Relaxed structures from a DFT study of S substituting for Al at the metastable form of the coincidence interface of Al3Sc(111) with N-terminated wurtzite AlN(000-1)

They can include metastable forms and reference structures, such as a clean host or a free molecule. Learned potentials proposed many of the starting structures, and made any amorphous part.

A periodic cell (Al132N52SSc27), relaxed in r2SCAN with the first 42 atoms held:
212
Lattice="11.5584 0 0 -5.7792 10.0099 0 0.3894 -1.8111 26.6901" pbc="T T T"
Al 9.42 2.101 21.526
N 1.853 -0.724 21.648
N 4.977 0.054 21.647
N 8.051 0.807 21.589
N -0.331 1.564 21.59
N 5.889 3.166 21.634
N -2.583 3.933 21.593
N 0.543 4.616 21.643
N 3.635 5.432 21.63
N -1.694 6.969 21.648
N 4.478 8.525 21.636
N 2.796 2.352 21.708
N 6.724 6.248 21.71
N 1.389 7.705 21.703
Al 0.049 -0.235 22.244
Al 3.196 0.533 22.243
Al 6.301 1.373 22.24
Al -1.216 5.163 22.246
Al 1.875 5.885 22.248
Al 4.902 6.737 22.244
Al -3.457 7.501 22.243
Al -0.384 8.271 22.239
Al 8.496 -0.977 22.255
Al 0.986 2.839 22.268
Al 4.128 3.683 22.251
Al 7.207 4.435 22.262
Al 2.168 -0.406 24.785
Al 5.074 -0.422 24.788
Al 5.026 4.549 24.825
Al 2.16 4.64 24.823
Al -2.169 7.077 24.792
Al 3.672 7.075 24.819
Al 8.001 -0.41 24.886
Al 10.89 -0.394 24.856
Al 6.504 2.029 24.861
Al 0.692 2.117 24.888
Sc 3.564 2.085 24.885
Al 7.94 4.536 24.891
Al -0.761 4.61 24.861
Sc 6.538 7.043 24.883
Sc 0.753 7.132 24.888
Sc 9.395 2.08 24.975
Al 3.233 2.248 0.544
Al 4.67 4.742 0.527
Al 1.77 4.781 0.546
Al 6.103 7.237 0.547
Al 0.324 7.267 0.533
Al -3.994 9.769 0.539
Al -1.118 9.762 0.543
Al 1.807 9.76 0.548
Al 4.687 9.767 0.528
Sc 6.125 2.22 0.591
Al 9.024 2.245 0.586
Sc 0.361 2.281 0.583
Al 7.545 4.74 0.585
Al -1.114 4.78 0.584
Sc -2.584 7.269 0.587
Sc 3.227 7.261 0.586
Al 0.337 0.61 2.922
Sc 3.225 0.611 2.928
Al 6.12 0.608 2.95
Sc 9.01 0.601 2.932
Al 1.783 3.121 2.926
Al 4.673 3.11 2.938
Sc 0.336 5.628 2.935
Al 3.221 5.624 2.938
Sc 6.103 5.611 2.934
Al -4.004 8.114 2.928
Al -1.117 8.121 2.948
Al 1.783 8.121 2.948
Al 4.667 8.113 2.933
Al -1.111 3.118 2.954
Al 7.558 3.106 2.971
Al -2.56 5.617 2.963
Al 1.773 1.457 5.291
Al 4.687 1.482 5.313
Al 10.439 1.454 5.308
Al 0.337 3.991 5.312
Sc 3.219 3.981 5.284
Al 6.114 3.975 5.338
Al -1.1 6.482 5.339
Al 1.772 6.488 5.331
Al 4.668 6.47 5.335
Al 7.548 6.468 5.327
Al -2.561 8.978 5.309
Sc 0.337 8.983 5.332
Al 3.216 8.982 5.338
Sc 6.108 8.963 5.277
Al 7.559 1.469 5.361
Sc 9.013 3.97 5.363
Al 1.795 -0.162 7.645
Al 4.635 -0.147 7.639
Al 3.189 2.321 7.573
Al 10.478 -0.189 7.663
Sc 0.306 2.346 7.651
Al 8.997 2.297 7.729
Al -1.103 4.845 7.743
Al 1.773 4.846 7.686
Al 7.567 4.836 7.718
Al 4.664 4.85 7.668
Sc -2.553 7.328 7.72
Al 6.12 7.346 7.702
Al 0.308 7.36 7.736
Al 7.524 -0.159 7.761
Sc 6.117 2.359 7.845
Sc 3.186 7.36 7.754
Al 0.566 0.713 9.939
Al 4.039 1.34 9.855
Al 1.994 3.097 9.947
Al 3.251 5.639 10.049
Sc 9.135 0.616 10.076
Sc 0.368 5.642 10.12
Sc 6.169 5.611 10.113
Al -2.499 5.716 10.112
Al 4.713 8.174 10.058
Al -3.993 8.381 10.069
Al -1.241 8.627 10.095
Al -0.908 3.133 10.194
Al 7.97 3.191 10.227
Al 1.568 8.284 10.239
S 5.648 2.915 10.498
Sc 6.361 0.913 11.918
Sc 3.846 3.699 12.098
Sc 2.946 0.343 12.168
Sc 0.042 -0.564 12.326
Al 9.355 2.189 12.421
Al 0.831 2.706 12.361
Al 7.579 4.632 12.443
Al 1.944 6.132 12.438
Al 4.732 6.588 12.402
Al -3.285 7.329 12.405
Al -0.342 7.833 12.369
Al 2.976 8.886 12.416
Al -1.273 5.046 12.45
N 6.319 1.265 14.141
N 4.076 3.592 14.235
N 3.18 0.492 14.265
N 9.413 2.06 14.344
N 0.94 2.831 14.304
N 7.212 4.379 14.319
N 4.968 6.67 14.344
N -3.475 7.42 14.342
N -0.348 8.176 14.278
N 0.069 -0.267 14.405
N -1.217 5.132 14.388
N 1.862 5.922 14.362
N 2.742 8.994 14.354
Al 5.859 3.062 14.75
Al 4.977 0 14.751
Al 8.065 0.781 14.822
Al 2.752 2.3 14.785
Al 3.642 5.374 14.844
Al 1.866 -0.782 14.86
Al -0.377 1.534 14.875
Al -2.572 3.854 14.872
Al 0.549 4.629 14.867
Al 6.733 6.163 14.859
Al -1.688 6.923 14.87
Al 1.419 7.71 14.869
Al 4.509 8.457 14.89
N 4.981 0.012 16.689
N 2.755 2.316 16.705
N 5.86 3.087 16.686
N 1.873 -0.765 16.761
N 8.078 0.797 16.765
N -0.373 1.562 16.799
N -2.583 3.86 16.798
N 0.546 4.627 16.768
N 3.641 5.392 16.755
N 6.744 6.179 16.757
N -1.692 6.952 16.766
N 1.405 7.714 16.763
N 4.511 8.471 16.783
Al 8.513 -1.02 17.288
Al 0.086 -0.261 17.271
Al 3.205 0.529 17.264
Al 6.284 1.306 17.258
Al 9.411 2.071 17.33
Al 1.001 2.839 17.285
Al 4.086 3.595 17.265
Al 7.173 4.384 17.268
Al -1.229 5.159 17.284
Al 1.867 5.919 17.297
Al 4.967 6.678 17.304
Al -3.474 7.452 17.303
Al -0.362 8.241 17.293
N 8.5 -1.022 19.19
N 0.09 -0.258 19.177
N 3.197 0.543 19.184
N 6.273 1.323 19.163
N 1.02 2.844 19.187
N 4.092 3.616 19.18
N 7.171 4.423 19.177
N -1.226 5.182 19.183
N 1.86 5.926 19.201
N 4.964 6.702 19.206
N -3.475 7.463 19.209
N -0.363 8.253 19.201
N 9.416 2.084 19.328
Al 1.868 -0.748 19.738
Al 4.961 0.035 19.744
Al 8 0.736 19.685
Al -0.258 1.534 19.681
Al 5.863 3.129 19.74
Al -2.61 3.989 19.68
Al 0.544 4.633 19.745
Al 3.637 5.413 19.735
Al -1.691 6.97 19.744
Al 4.508 8.497 19.738
Al 2.789 2.337 19.769
Al 6.729 6.215 19.773
Al 1.398 7.703 19.769

A periodic cell (Al133N52Sc27), relaxed in r2SCAN with the first 42 atoms held:
212
Lattice="11.5584 0 0 -5.7792 10.0099 0 0.3894 -1.8111 26.6901" pbc="T T T"
Al 9.42 2.101 21.526
N 1.853 -0.724 21.648
N 4.977 0.054 21.647
N 8.051 0.807 21.589
N -0.331 1.564 21.59
N 5.889 3.166 21.634
N -2.583 3.933 21.593
N 0.543 4.616 21.643
N 3.635 5.432 21.63
N -1.694 6.969 21.648
N 4.478 8.525 21.636
N 2.796 2.352 21.708
N 6.724 6.248 21.71
N 1.389 7.705 21.703
Al 0.049 -0.235 22.244
Al 3.196 0.533 22.243
Al 6.301 1.373 22.24
Al -1.216 5.163 22.246
Al 1.875 5.885 22.248
Al 4.902 6.737 22.244
Al -3.457 7.501 22.243
Al -0.384 8.271 22.239
Al 8.496 -0.977 22.255
Al 0.986 2.839 22.268
Al 4.128 3.683 22.251
Al 7.207 4.435 22.262
Al 2.168 -0.406 24.785
Al 5.074 -0.422 24.788
Al 5.026 4.549 24.825
Al 2.16 4.64 24.823
Al -2.169 7.077 24.792
Al 3.672 7.075 24.819
Al 8.001 -0.41 24.886
Al 10.89 -0.394 24.856
Al 6.504 2.029 24.861
Al 0.692 2.117 24.888
Sc 3.564 2.085 24.885
Al 7.94 4.536 24.891
Al -0.761 4.61 24.861
Sc 6.538 7.043 24.883
Sc 0.753 7.132 24.888
Sc 9.395 2.08 24.975
Al 3.25 2.243 0.542
Al 4.687 4.735 0.525
Al 1.787 4.773 0.546
Al 6.121 7.229 0.547
Al 0.342 7.259 0.53
Al -3.975 9.763 0.535
Al -1.101 9.754 0.54
Al 1.825 9.752 0.543
Al 4.704 9.761 0.524
Sc 6.142 2.213 0.583
Al 9.043 2.239 0.582
Sc 0.38 2.272 0.58
Al 7.562 4.734 0.584
Al -1.095 4.771 0.581
Sc -2.566 7.262 0.585
Sc 3.245 7.254 0.582
Al 0.371 0.602 2.924
Sc 3.255 0.597 2.92
Al 6.153 0.592 2.936
Sc 9.046 0.588 2.924
Al -1.075 3.106 2.949
Al 1.815 3.107 2.925
Al 4.704 3.097 2.931
Sc 0.37 5.612 2.933
Al 3.253 5.608 2.935
Sc 6.136 5.6 2.933
Al -3.973 8.101 2.925
Al -1.083 8.106 2.939
Al 1.819 8.103 2.942
Al 4.696 8.098 2.931
Al 7.593 3.094 2.956
Al -2.527 5.603 2.958
Al 1.821 1.446 5.296
Al 7.61 1.443 5.317
Al 10.487 1.444 5.307
Al 4.728 1.457 5.287
Al 0.388 3.971 5.313
Sc 3.274 3.961 5.293
Al 6.164 3.965 5.324
Al -1.051 6.455 5.33
Al 1.824 6.458 5.336
Al 4.705 6.467 5.319
Al 7.595 6.457 5.32
Sc 0.388 8.948 5.311
Al -2.52 8.957 5.302
Al 3.264 8.958 5.331
Sc 6.15 8.953 5.273
Sc 9.055 3.958 5.352
Al 4.708 -0.225 7.579
Al 3.291 2.311 7.604
Al 1.848 -0.16 7.653
Al 7.579 -0.21 7.715
Al 10.511 -0.188 7.661
Sc 0.371 2.345 7.66
Sc 6.202 2.28 7.717
Al 9.058 2.292 7.702
Al -1.04 4.824 7.738
Al 1.864 4.795 7.725
Al 4.768 4.849 7.658
Al 7.619 4.822 7.731
Sc -2.517 7.299 7.709
Al 0.363 7.307 7.728
Al 6.167 7.363 7.688
Sc 3.246 7.321 7.771
Al 4.165 1.092 9.795
Al 0.542 0.736 9.944
Al 2.106 2.992 9.992
Al 5.04 3.402 9.97
Sc 9.06 0.642 10.051
Al -1.023 3.157 10.144
Al 7.774 3.173 10.125
Sc 0.426 5.586 10.145
Al 3.344 5.611 10.097
Al -2.459 5.662 10.097
Al 4.709 8.236 10.06
Al -3.964 8.443 10.057
Al -1.217 8.492 10.052
Sc 6.267 5.854 10.151
Al 1.578 8.267 10.253
Sc 6.282 1.194 11.926
Sc 2.941 0.407 12.143
Sc 0.034 -0.53 12.327
Al 0.766 2.683 12.325
Sc 3.706 3.776 12.29
Al 9.292 2.221 12.41
Al 7.415 4.496 12.426
Al -1.334 4.985 12.441
Al 1.962 6.208 12.429
Al 4.735 6.665 12.438
Al -3.373 7.282 12.374
Al -0.408 7.769 12.36
Al 2.948 8.963 12.416
N 6.284 1.291 14.157
N 3.158 0.502 14.257
N 9.386 2.065 14.344
N 0.923 2.84 14.286
N 4.034 3.613 14.34
N 7.171 4.381 14.336
N -3.504 7.42 14.319
N -0.375 8.181 14.252
N 0.051 -0.255 14.407
N -1.249 5.13 14.371
N 1.847 5.941 14.352
N 4.943 6.69 14.377
N 2.712 9.016 14.356
Al 4.954 0.007 14.744
Al 1.848 -0.78 14.85
Al 8.034 0.799 14.826
Al 2.713 2.292 14.82
Al 5.827 3.074 14.782
Al 0.528 4.64 14.849
Al -0.401 1.547 14.869
Al 8.953 3.857 14.867
Al 3.616 5.412 14.89
Al 6.711 6.17 14.861
Al -1.719 6.925 14.852
Al 1.393 7.729 14.865
Al 4.484 8.48 14.893
N 4.962 0.015 16.685
N 2.729 2.313 16.726
N 5.843 3.093 16.712
N 1.859 -0.764 16.754
N 8.059 0.806 16.77
N -0.39 1.572 16.796
N -2.602 3.867 16.796
N 0.529 4.636 16.756
N 3.619 5.41 16.784
N 6.729 6.186 16.762
N -1.71 6.957 16.752
N 1.385 7.724 16.759
N 4.492 8.486 16.786
Al 8.495 -1.01 17.29
Al 0.073 -0.252 17.267
Al 3.188 0.527 17.27
Al 6.266 1.31 17.264
Al 9.394 2.078 17.328
Al 0.978 2.848 17.29
Al 4.066 3.601 17.268
Al 7.158 4.391 17.276
Al -1.246 5.164 17.277
Al 1.843 5.93 17.304
Al 4.955 6.693 17.31
Al -3.489 7.456 17.302
Al -0.382 8.246 17.291
N 8.49 -1.019 19.191
N 0.084 -0.253 19.174
N 3.188 0.543 19.188
N 6.262 1.324 19.169
N 1.008 2.851 19.189
N 4.08 3.62 19.184
N 7.163 4.428 19.182
N -1.236 5.186 19.179
N 1.846 5.932 19.205
N 4.957 6.709 19.21
N -3.482 7.467 19.208
N -0.374 8.255 19.199
N 9.408 2.087 19.328
Al 1.86 -0.746 19.74
Al 4.952 0.036 19.746
Al 7.991 0.74 19.686
Al -0.266 1.537 19.681
Al 5.853 3.132 19.739
Al -2.618 3.991 19.68
Al 0.533 4.638 19.748
Al 3.628 5.418 19.734
Al -1.699 6.973 19.745
Al 4.5 8.502 19.738
Al 2.779 2.341 19.769
Al 6.722 6.219 19.774
Al 1.388 7.707 19.771

A periodic cell (Al132N52SSc27), relaxed in r2SCAN with the first 42 atoms held:
212
Lattice="11.5584 0 0 -5.7792 10.0099 0 0.3894 -1.8111 26.6901" pbc="T T T"
Al 9.42 2.101 21.526
N 1.853 -0.724 21.648
N 4.977 0.054 21.647
N 8.051 0.807 21.589
N -0.331 1.564 21.59
N 5.889 3.166 21.634
N -2.583 3.933 21.593
N 0.543 4.616 21.643
N 3.635 5.432 21.63
N -1.694 6.969 21.648
N 4.478 8.525 21.636
N 2.796 2.352 21.708
N 6.724 6.248 21.71
N 1.389 7.705 21.703
Al 0.049 -0.235 22.244
Al 3.196 0.533 22.243
Al 6.301 1.373 22.24
Al -1.216 5.163 22.246
Al 1.875 5.885 22.248
Al 4.902 6.737 22.244
Al -3.457 7.501 22.243
Al -0.384 8.271 22.239
Al 8.496 -0.977 22.255
Al 0.986 2.839 22.268
Al 4.128 3.683 22.251
Al 7.207 4.435 22.262
Al 2.168 -0.406 24.785
Al 5.074 -0.422 24.788
Al 5.026 4.549 24.825
Al 2.16 4.64 24.823
Al -2.169 7.077 24.792
Al 3.672 7.075 24.819
Al 8.001 -0.41 24.886
Al 10.89 -0.394 24.856
Al 6.504 2.029 24.861
Al 0.692 2.117 24.888
Sc 3.564 2.085 24.885
Al 7.94 4.536 24.891
Al -0.761 4.61 24.861
Sc 6.538 7.043 24.883
Sc 0.753 7.132 24.888
Sc 9.395 2.08 24.975
Al 3.21 2.226 0.541
Al 4.647 4.72 0.525
Al 1.751 4.756 0.541
Al 0.302 7.244 0.518
Al 6.079 7.214 0.54
Al -4.015 9.749 0.538
Al -1.142 9.74 0.535
Al 1.785 9.738 0.537
Al 4.665 9.745 0.517
Sc 6.1 2.199 0.575
Al 9.004 2.222 0.572
Sc 0.341 2.257 0.578
Al 7.519 4.718 0.575
Al -1.136 4.757 0.575
Sc -2.609 7.247 0.578
Sc 3.205 7.238 0.582
Al 0.3 0.574 2.922
Sc 3.185 0.57 2.919
Al 6.075 0.569 2.924
Sc 8.968 0.558 2.909
Al -1.151 3.079 2.93
Al 1.748 3.083 2.924
Al 4.625 3.068 2.929
Al 7.517 3.066 2.939
Al -2.604 5.577 2.939
Sc 0.296 5.59 2.909
Al 3.182 5.577 2.939
Sc 6.061 5.567 2.924
Al -4.05 8.075 2.917
Al -1.16 8.079 2.918
Al 1.742 8.078 2.922
Al 4.627 8.066 2.929
Al 1.728 1.409 5.283
Al 4.618 1.409 5.298
Al 7.499 1.401 5.296
Al 10.375 1.4 5.264
Al 0.28 3.93 5.266
Sc 3.172 3.909 5.319
Al 6.047 3.919 5.311
Sc 8.937 3.916 5.323
Al -1.162 6.412 5.298
Al 1.726 6.423 5.306
Al 4.607 6.408 5.326
Al 7.481 6.411 5.301
Al -2.619 8.898 5.275
Sc 0.27 8.912 5.27
Al 3.16 8.897 5.294
Sc 6.053 8.912 5.28
Al 4.532 -0.251 7.649
Al 7.443 -0.252 7.649
Al 1.741 -0.22 7.645
Al 10.312 -0.239 7.588
Sc 0.218 2.292 7.571
Al 1.687 4.775 7.627
Sc 6.048 2.267 7.653
Al 8.909 2.274 7.686
Al 4.586 4.725 7.75
Al -1.2 4.768 7.683
Al 7.463 4.77 7.708
Sc -2.646 7.233 7.658
Al 0.24 7.279 7.667
Al 6.035 7.274 7.695
Al 3.165 2.207 7.752
Sc 3.14 7.24 7.769
Al 0.218 0.624 9.729
Al 1.697 3.089 9.831
Al 5.805 0.421 9.867
Sc 8.862 0.615 10.038
Sc 0.283 5.604 10.028
Al -4.1 8.296 9.974
Al -1.164 3.126 10.113
Al 7.511 3.121 10.08
Al -2.609 5.587 10.087
Sc 6.073 5.652 10.118
Al -1.318 8.096 10.082
Al 1.592 8.146 10.083
Al 4.556 8.171 10.121
Al 4.52 2.92 10.228
Al 3.187 5.49 10.255
S 1.418 1.559 11.665
Sc 3.452 0.214 12.053
Sc 0.13 -0.493 12.267
Sc 6.34 1.534 12.303
Al -3.39 7.284 12.313
Al 9.211 2.265 12.384
Al 7.484 4.512 12.416
Al -1.256 4.955 12.39
Al 1.771 6.397 12.376
Al 4.715 6.631 12.401
Al -0.078 8.444 12.421
Al 2.818 9.018 12.43
Sc 2.536 3.653 12.592
N 0.118 -0.237 14.35
N 3.268 0.497 14.255
N 9.483 2.098 14.316
N 4.019 3.613 14.307
N 7.195 4.412 14.334
N -1.196 5.148 14.323
N 1.894 5.921 14.283
N 4.954 6.699 14.315
N -3.439 7.432 14.255
N -0.308 8.208 14.336
N 8.556 -0.96 14.385
N 6.347 1.37 14.389
N 1.109 2.897 14.382
Al 1.927 -0.753 14.811
Al 5.023 0.026 14.825
Al -0.267 1.618 14.809
Al -2.557 3.883 14.847
Al 6.747 6.2 14.826
Al -1.649 6.942 14.833
Al 8.133 0.842 14.881
Al 2.808 2.251 14.93
Al 5.814 3.165 14.851
Al 0.573 4.634 14.867
Al 3.65 5.398 14.883
Al 1.46 7.732 14.874
Al 4.543 8.511 14.879
N 1.902 -0.749 16.731
N 5.004 0.023 16.747
N 6.759 6.216 16.733
N -1.681 6.965 16.742
N 8.123 0.827 16.806
N -0.337 1.587 16.769
N 2.802 2.303 16.808
N 5.865 3.146 16.758
N -2.564 3.886 16.783
N 0.557 4.67 16.773
N 3.649 5.427 16.78
N 1.441 7.726 16.765
N 4.545 8.499 16.772
Al 8.545 -0.999 17.291
Al 0.117 -0.23 17.255
Al 3.232 0.517 17.315
Al 6.309 1.339 17.259
Al 9.455 2.1 17.327
Al 1.02 2.863 17.269
Al 4.097 3.627 17.314
Al 7.198 4.425 17.276
Al -1.218 5.183 17.285
Al 1.877 5.943 17.322
Al 4.989 6.711 17.307
Al -3.456 7.474 17.292
Al -0.341 8.246 17.289
N 8.515 -1.015 19.192
N 0.106 -0.242 19.168
N 3.206 0.539 19.217
N 6.286 1.339 19.171
N 1.025 2.861 19.184
N 4.099 3.637 19.212
N 7.188 4.447 19.183
N -1.219 5.196 19.184
N 1.869 5.938 19.216
N 4.978 6.719 19.207
N -3.464 7.477 19.201
N -0.349 8.254 19.201
N 9.434 2.101 19.33
Al 1.874 -0.742 19.746
Al 4.978 0.04 19.743
Al 8.013 0.749 19.675
Al -0.246 1.548 19.682
Al 5.875 3.143 19.739
Al -2.598 4.001 19.684
Al 0.55 4.642 19.746
Al 3.647 5.43 19.743
Al -1.682 6.98 19.745
Al 4.521 8.512 19.738
Al 2.792 2.346 19.768
Al 6.741 6.23 19.776
Al 1.409 7.713 19.773

A periodic cell (Al132N52SSc27), relaxed in r2SCAN with the first 42 atoms held:
212
Lattice="11.5584 0 0 -5.7792 10.0099 0 0.3894 -1.8111 26.6901" pbc="T T T"
Al 9.42 2.101 21.526
N 1.853 -0.724 21.648
N 4.977 0.054 21.647
N 8.051 0.807 21.589
N -0.331 1.564 21.59
N 5.889 3.166 21.634
N -2.583 3.933 21.593
N 0.543 4.616 21.643
N 3.635 5.432 21.63
N -1.694 6.969 21.648
N 4.478 8.525 21.636
N 2.796 2.352 21.708
N 6.724 6.248 21.71
N 1.389 7.705 21.703
Al 0.049 -0.235 22.244
Al 3.196 0.533 22.243
Al 6.301 1.373 22.24
Al -1.216 5.163 22.246
Al 1.875 5.885 22.248
Al 4.902 6.737 22.244
Al -3.457 7.501 22.243
Al -0.384 8.271 22.239
Al 8.496 -0.977 22.255
Al 0.986 2.839 22.268
Al 4.128 3.683 22.251
Al 7.207 4.435 22.262
Al 2.168 -0.406 24.785
Al 5.074 -0.422 24.788
Al 5.026 4.549 24.825
Al 2.16 4.64 24.823
Al -2.169 7.077 24.792
Al 3.672 7.075 24.819
Al 8.001 -0.41 24.886
Al 10.89 -0.394 24.856
Al 6.504 2.029 24.861
Al 0.692 2.117 24.888
Sc 3.564 2.085 24.885
Al 7.94 4.536 24.891
Al -0.761 4.61 24.861
Sc 6.538 7.043 24.883
Sc 0.753 7.132 24.888
Sc 9.395 2.08 24.975
Al 3.235 2.239 0.535
Al 4.67 4.732 0.52
Al 1.773 4.771 0.54
Al 6.105 7.227 0.537
Al 0.326 7.256 0.519
Al -3.989 9.762 0.528
Al -1.115 9.752 0.531
Al 1.811 9.75 0.533
Al 4.689 9.759 0.516
Sc 6.127 2.212 0.569
Al 9.03 2.236 0.572
Sc 0.367 2.271 0.577
Al 7.545 4.733 0.572
Al -1.11 4.771 0.574
Sc -2.583 7.261 0.574
Sc 3.23 7.25 0.574
Al 0.348 0.599 2.915
Sc 3.227 0.591 2.903
Al 6.122 0.587 2.907
Sc 9.023 0.585 2.904
Al -1.101 3.106 2.936
Al 1.789 3.105 2.922
Al 4.669 3.092 2.914
Al 7.568 3.094 2.927
Al -2.558 5.604 2.941
Sc 0.338 5.612 2.917
Al 3.225 5.601 2.925
Sc 6.106 5.596 2.915
Al -3.999 8.098 2.916
Al -1.113 8.103 2.915
Al 1.789 8.102 2.916
Al 4.676 8.093 2.916
Al 7.577 1.441 5.247
Al 1.801 1.446 5.294
Al 4.678 1.448 5.256
Al 10.464 1.442 5.285
Al 0.343 3.97 5.294
Sc 3.23 3.957 5.292
Al 6.112 3.963 5.287
Sc 8.998 3.956 5.329
Al 4.678 6.442 5.312
Al 7.551 6.45 5.302
Al -1.108 6.456 5.306
Al 1.779 6.455 5.299
Al -2.563 8.939 5.276
Al 3.239 8.944 5.272
Sc 6.118 8.943 5.261
Sc 0.335 8.953 5.267
Al 1.809 -0.182 7.633
Al 4.602 -0.179 7.629
Al 7.601 -0.198 7.561
Al 10.481 -0.186 7.635
Sc 0.365 2.341 7.645
Sc 6.166 2.303 7.559
Al 3.259 2.251 7.654
Al 9.031 2.303 7.664
Al -1.102 4.811 7.698
Al 1.781 4.841 7.662
Al 7.534 4.802 7.739
Sc -2.581 7.272 7.687
Al 0.311 7.322 7.674
Sc 3.224 7.316 7.681
Al 6.119 7.334 7.687
Al 4.669 4.766 7.752
Al 6.057 0.449 9.688
Al 0.481 0.745 9.928
Al 1.95 3.177 9.947
Sc 8.951 0.625 10.014
Al -1.093 3.154 10.044
Al 4.656 8.241 10.019
Al -3.994 8.399 10.022
Al 7.661 3.134 10.073
Sc 0.339 5.628 10.105
Al 3.264 5.674 10.052
Al -1.231 8.165 10.061
Al 1.671 8.156 10.088
Al -2.538 5.632 10.161
Sc 6.175 5.78 10.162
S 4.496 1.78 10.93
Sc 3.132 0.143 12.11
Sc 3.952 3.841 12.12
Sc 0.007 -0.529 12.309
Sc 6.559 1.254 12.291
Al 0.739 2.759 12.316
Al 9.407 2.229 12.44
Al 7.411 4.419 12.434
Al -1.272 4.91 12.422
Al 1.885 6.202 12.441
Al 4.704 6.719 12.435
Al -3.648 7.235 12.35
Al -0.055 8.327 12.41
Al 2.839 8.933 12.468
N 3.187 0.491 14.229
N 0.955 2.838 14.266
N 4.068 3.617 14.258
N -1.24 5.14 14.341
N -3.481 7.405 14.285
N -0.358 8.188 14.32
N 0.07 -0.256 14.392
N 6.334 1.319 14.376
N 9.424 2.064 14.392
N 7.198 4.387 14.361
N 1.849 5.936 14.361
N 4.945 6.685 14.378
N 2.739 9.023 14.431
Al 1.866 -0.782 14.831
Al 4.973 0.008 14.8
Al 2.753 2.301 14.773
Al 5.841 3.115 14.842
Al 0.537 4.638 14.845
Al -1.693 6.929 14.84
Al 8.101 0.801 14.934
Al -0.362 1.546 14.876
Al -2.581 3.863 14.88
Al 3.621 5.396 14.866
Al 6.722 6.168 14.865
Al 1.412 7.721 14.901
Al 4.508 8.477 14.908
N 1.875 -0.765 16.74
N 4.963 0.017 16.725
N 2.752 2.318 16.699
N -1.704 6.952 16.749
N 8.092 0.808 16.843
N -0.36 1.569 16.804
N 5.845 3.121 16.751
N -2.585 3.871 16.809
N 0.534 4.631 16.752
N 3.627 5.403 16.773
N 6.742 6.193 16.762
N 1.4 7.719 16.789
N 4.517 8.483 16.801
Al 8.517 -1.02 17.312
Al 0.093 -0.255 17.275
Al 3.193 0.533 17.275
Al 6.275 1.32 17.269
Al 1.001 2.848 17.285
Al 4.068 3.608 17.288
Al 7.175 4.404 17.29
Al -1.235 5.168 17.286
Al 1.853 5.923 17.306
Al 4.964 6.687 17.309
Al -3.475 7.459 17.304
Al -0.376 8.241 17.298
Al 9.427 2.087 17.352
N 8.5 -1.026 19.207
N 0.094 -0.254 19.18
N 3.188 0.548 19.191
N 6.267 1.329 19.176
N 1.019 2.852 19.187
N 4.081 3.621 19.195
N 7.174 4.434 19.192
N -1.226 5.189 19.185
N 1.853 5.927 19.207
N 4.963 6.705 19.211
N -3.476 7.47 19.209
N -0.369 8.254 19.206
N 9.423 2.093 19.341
Al 1.867 -0.744 19.744
Al 4.957 0.038 19.743
Al 7.998 0.74 19.68
Al -0.255 1.538 19.685
Al 5.859 3.134 19.74
Al -2.608 3.996 19.686
Al 0.541 4.637 19.75
Al 3.633 5.418 19.739
Al -1.693 6.974 19.748
Al 4.508 8.499 19.741
Al 2.783 2.341 19.776
Al 6.728 6.222 19.777
Al 1.394 7.704 19.771
